Relaxed structures from a DFT study of these cases:
- the step along [1-11] on the (110) surface of MoSi2; C11b structure, unreconstructed, one layer high, from the vicinal (3 2 -1) surface with terraces 9.8 Å wide
- the (3 2 -1) surface of MoSi2; C11b structure, unreconstructed, vicinal to (110)

They can include metastable forms, forms that only their symmetry keeps from distorting, and reference structures, such as a clean host or a free molecule. Many lattices were held, and may come from another functional.

A slab (21 Mo and 40 Si atoms), relaxed in PBEsol:
61
Lattice="4.5153 0 0 1.1226 10.0293 0 0 0 29.6" pbc="T T F"
Mo 4.527 2.089 6.151
Si 2.256 3.236 6.364
Si 4.527 4.537 6.672
Mo 2.258 5.802 6.987
Si 4.491 7.136 7.21
Si 2.287 8.357 7.463
Mo 4.514 9.648 7.817
Si 1.158 0.899 7.976
Si 3.403 2.15 8.339
Mo 1.138 3.449 8.711
Si 3.377 4.703 8.947
Si 1.138 5.964 9.224
Mo 3.38 7.223 9.553
Si 1.113 8.518 9.785
Si 3.394 9.771 10.065
Mo 4.522 1.011 10.402
Si 2.254 2.284 10.698
Si 4.521 3.547 10.999
Mo 2.258 4.825 11.308
Si 4.508 6.099 11.58
Si 2.259 7.364 11.863
Mo 4.511 8.636 12.163
Si 2.245 9.907 12.443
Si 3.397 1.134 12.74
Mo 1.129 2.408 13.045
Si 3.377 3.685 13.339
Si 1.135 4.946 13.628
Mo 3.382 6.223 13.924
Si 1.113 7.499 14.21
Si 3.389 8.757 14.501
Mo 0 0 14.8
Si 2.249 1.272 15.099
Si 4.525 2.53 15.39
Mo 2.256 3.807 15.676
Si 4.503 5.083 15.972
Si 2.261 6.345 16.261
Mo 4.509 7.621 16.555
Si 2.24 8.895 16.86
Si 3.393 0.122 17.157
Mo 1.127 1.393 17.437
Si 3.379 2.665 17.737
Si 1.13 3.93 18.02
Mo 3.38 5.204 18.292
Si 1.116 6.482 18.601
Si 3.384 7.745 18.902
Mo 1.116 9.018 19.198
Si 2.244 0.258 19.535
Si 4.525 1.511 19.815
Mo 2.258 2.806 20.047
Si 4.5 4.066 20.376
Si 2.26 5.327 20.653
Mo 4.5 6.58 20.889
Si 2.235 7.879 21.261
Si 4.48 9.13 21.624
Mo 1.124 0.381 21.783
Si 3.351 1.672 22.137
Si 1.147 2.893 22.39
Mo 3.38 4.227 22.613
Si 1.111 5.492 22.928
Si 3.381 6.793 23.236
Mo 1.111 7.941 23.449

A slab (15 Mo and 28 Si atoms), relaxed in PBEsol:
43
Lattice="4.5153 0 0 1.1226 10.0293 0 0 0 24.3" pbc="T T F"
Mo 1.139 3.488 6.133
Si 3.384 4.635 6.346
Si 1.139 5.933 6.659
Mo 3.384 7.201 6.971
Si 1.1 8.531 7.203
Si 3.412 9.752 7.458
Mo 4.518 1.012 7.802
Si 2.284 2.296 7.961
Si 4.53 3.546 8.322
Mo 2.266 4.846 8.694
Si 4.503 6.1 8.935
Si 2.264 7.361 9.215
Mo 4.507 8.62 9.542
Si 2.24 9.912 9.781
Si 3.399 1.136 10.057
Mo 1.135 2.406 10.383
Si 3.382 3.68 10.68
Si 1.132 4.946 10.983
Mo 3.385 6.226 11.293
Si 1.119 7.497 11.578
Si 3.382 8.761 11.866
Mo 0 0 12.15
Si 2.256 1.268 12.434
Si 4.519 2.533 12.722
Mo 2.253 3.803 13.007
Si 4.506 5.083 13.317
Si 2.256 6.349 13.62
Mo 4.503 7.623 13.917
Si 2.239 8.893 14.243
Si 3.397 0.117 14.519
Mo 1.131 1.41 14.758
Si 3.374 2.668 15.085
Si 1.135 3.929 15.365
Mo 3.372 5.183 15.606
Si 1.108 6.484 15.978
Si 3.354 7.733 16.339
Mo 1.12 9.017 16.498
Si 2.226 0.277 16.842
Si 4.538 1.498 17.097
Mo 2.254 2.828 17.329
Si 4.499 4.096 17.641
Si 2.254 5.394 17.954
Mo 4.499 6.541 18.167

A slab (19 Mo and 40 Si atoms), relaxed in PBEsol:
59
Lattice="4.5153 0 0 1.1226 10.0293 0 0 0 29" pbc="T T F"
Si 2.172 3.367 5.894
Si 4.549 4.566 6.34
Mo 2.276 5.847 6.706
Si 4.511 7.125 6.95
Si 2.278 8.363 7.217
Mo 4.509 9.624 7.577
Si 1.106 0.885 7.765
Si 3.393 2.121 7.864
Mo 1.138 3.437 8.356
Si 3.386 4.693 8.624
Si 1.154 5.979 8.933
Mo 3.396 7.238 9.28
Si 1.118 8.517 9.523
Si 3.398 9.774 9.803
Mo 4.522 1.011 10.122
Si 2.259 2.284 10.353
Si 4.525 3.534 10.668
Mo 2.254 4.816 10.986
Si 4.502 6.088 11.283
Si 2.258 7.357 11.58
Mo 4.511 8.63 11.881
Si 2.243 9.911 12.151
Si 3.398 1.138 12.44
Mo 1.133 2.413 12.743
Si 3.377 3.684 13.026
Si 1.136 4.942 13.322
Mo 3.381 6.217 13.624
Si 1.112 7.495 13.926
Si 3.389 8.755 14.208
Mo 0 0 14.5
Si 2.249 1.274 14.792
Si 4.526 2.534 15.074
Mo 2.257 3.813 15.376
Si 4.502 5.088 15.678
Si 2.261 6.345 15.974
Mo 4.505 7.616 16.257
Si 2.24 8.892 16.56
Si 3.394 0.118 16.849
Mo 1.127 1.399 17.119
Si 3.38 2.672 17.42
Si 1.136 3.942 17.717
Mo 3.384 5.213 18.014
Si 1.113 6.495 18.332
Si 3.379 7.745 18.647
Mo 1.116 9.018 18.878
Si 2.239 0.256 19.197
Si 4.519 1.512 19.477
Mo 2.242 2.792 19.72
Si 4.484 4.05 20.067
Si 2.252 5.337 20.376
Mo 4.499 6.592 20.644
Si 2.245 7.908 21.136
Si 4.532 9.144 21.235
Mo 1.129 0.406 21.423
Si 3.36 1.666 21.783
Si 1.127 2.904 22.05
Mo 3.362 4.182 22.294
Si 1.089 5.464 22.66
Si 3.465 6.662 23.106

A slab (14 Mo and 30 Si atoms), relaxed in PBEsol:
44
Lattice="4.5153 0 0 1.1226 10.0293 0 0 0 24.6" pbc="T T F"
Si 2.176 2.868 5.893
Si 4.551 4.068 6.339
Mo 2.277 5.343 6.701
Si 4.513 6.62 6.951
Si 2.281 7.857 7.217
Mo 4.514 9.116 7.576
Si 1.111 0.377 7.767
Si 3.394 1.613 7.859
Mo 1.141 2.931 8.349
Si 3.388 4.188 8.621
Si 1.155 5.473 8.933
Mo 3.396 6.731 9.277
Si 1.119 8.009 9.528
Si 3.4 9.267 9.805
Mo 4.523 0.505 10.116
Si 2.263 1.777 10.351
Si 4.527 3.029 10.662
Mo 2.255 4.313 10.98
Si 4.504 5.586 11.284
Si 2.256 6.854 11.588
Mo 4.506 8.123 11.877
Si 2.243 9.402 12.152
Si 3.394 0.627 12.448
Mo 1.132 1.906 12.723
Si 3.381 3.176 13.012
Si 1.133 4.443 13.316
Mo 3.383 5.716 13.62
Si 1.111 7 13.938
Si 3.375 8.253 14.249
Mo 1.115 9.524 14.484
Si 2.238 0.763 14.795
Si 4.519 2.02 15.072
Mo 2.242 3.298 15.323
Si 4.483 4.556 15.667
Si 2.25 5.842 15.979
Mo 4.497 7.098 16.251
Si 2.244 8.416 16.741
Si 4.527 9.652 16.833
Mo 1.124 0.913 17.024
Si 3.357 2.172 17.383
Si 1.125 3.41 17.649
Mo 3.361 4.686 17.899
Si 1.087 5.961 18.261
Si 3.462 7.162 18.707

A slab (20 Mo and 40 Si atoms), relaxed in PBEsol:
60
Lattice="4.5153 0 0 1.1226 10.0293 0 0 0 29.3" pbc="T T F"
Si 3.436 2.847 6.094
Mo 1.19 3.956 6.408
Si 3.392 5.272 6.643
Si 1.162 6.442 6.916
Mo 3.39 7.732 7.287
Si 1.102 9.01 7.486
Si 2.295 0.234 7.765
Mo 4.508 1.532 8.066
Si 2.241 2.783 8.296
Si 4.525 4.07 8.638
Mo 2.258 5.346 8.981
Si 4.503 6.614 9.231
Si 2.267 7.866 9.515
Mo 4.511 9.136 9.837
Si 1.117 0.381 10.101
Si 3.4 1.64 10.358
Mo 1.127 2.91 10.689
Si 3.376 4.188 10.988
Si 1.133 5.452 11.284
Mo 3.385 6.727 11.59
Si 1.117 7.999 11.875
Si 3.391 9.262 12.159
Mo 4.517 0.507 12.454
Si 2.251 1.78 12.734
Si 4.526 3.036 13.029
Mo 2.256 4.313 13.33
Si 4.503 5.592 13.627
Si 2.263 6.85 13.921
Mo 4.509 8.124 14.215
Si 2.242 9.401 14.507
Si 3.396 0.629 14.793
Mo 1.128 1.905 15.085
Si 3.375 3.179 15.379
Si 1.135 4.437 15.673
Mo 3.382 5.716 15.97
Si 1.112 6.993 16.271
Si 3.387 8.249 16.566
Mo 1.12 9.522 16.846
Si 2.247 0.768 17.141
Si 4.52 2.03 17.425
Mo 2.253 3.302 17.71
Si 4.505 4.577 18.016
Si 2.262 5.841 18.312
Mo 4.511 7.12 18.611
Si 2.238 8.389 18.942
Si 4.521 9.648 19.199
Mo 1.127 0.893 19.463
Si 3.371 2.163 19.785
Si 1.134 3.415 20.069
Mo 3.379 4.683 20.319
Si 1.113 5.959 20.662
Si 3.397 7.246 21.004
Mo 1.13 8.497 21.234
Si 3.343 9.796 21.535
Si 4.536 1.02 21.814
Mo 2.248 2.298 22.013
Si 4.476 3.587 22.384
Si 2.246 4.757 22.657
Mo 4.448 6.073 22.892
Si 2.202 7.183 23.206

A slab (14 Mo and 28 Si atoms), relaxed in PBEsol:
42
Lattice="4.5153 0 0 1.1226 10.0293 0 0 0 24" pbc="T T F"
Si 4.562 4.251 6.088
Mo 2.317 5.363 6.396
Si 4.521 6.676 6.635
Si 2.291 7.846 6.912
Mo 4.521 9.133 7.275
Si 1.112 0.38 7.474
Si 3.424 1.638 7.752
Mo 1.122 2.935 8.049
Si 3.369 4.188 8.286
Si 1.138 5.474 8.629
Mo 3.388 6.747 8.972
Si 1.118 8.015 9.226
Si 3.398 9.267 9.506
Mo 4.518 0.508 9.819
Si 2.248 1.784 10.085
Si 4.528 3.043 10.344
Mo 2.255 4.314 10.677
Si 4.504 5.591 10.983
Si 2.257 6.853 11.287
Mo 4.512 8.125 11.577
Si 2.248 9.396 11.861
Si 3.39 0.634 12.139
Mo 1.126 1.904 12.423
Si 3.38 3.176 12.713
Si 1.134 4.438 13.017
Mo 3.383 5.716 13.323
Si 1.11 6.986 13.656
Si 3.39 8.246 13.915
Mo 1.12 9.521 14.181
Si 2.24 0.762 14.494
Si 4.52 2.015 14.774
Mo 2.25 3.282 15.028
Si 4.5 4.555 15.371
Si 2.269 5.841 15.714
Mo 4.516 7.094 15.951
Si 2.214 8.391 16.248
Si 4.526 9.649 16.526
Mo 1.117 0.896 16.725
Si 3.347 2.184 17.088
Si 1.117 3.353 17.365
Mo 3.321 4.666 17.604
Si 1.076 5.779 17.912
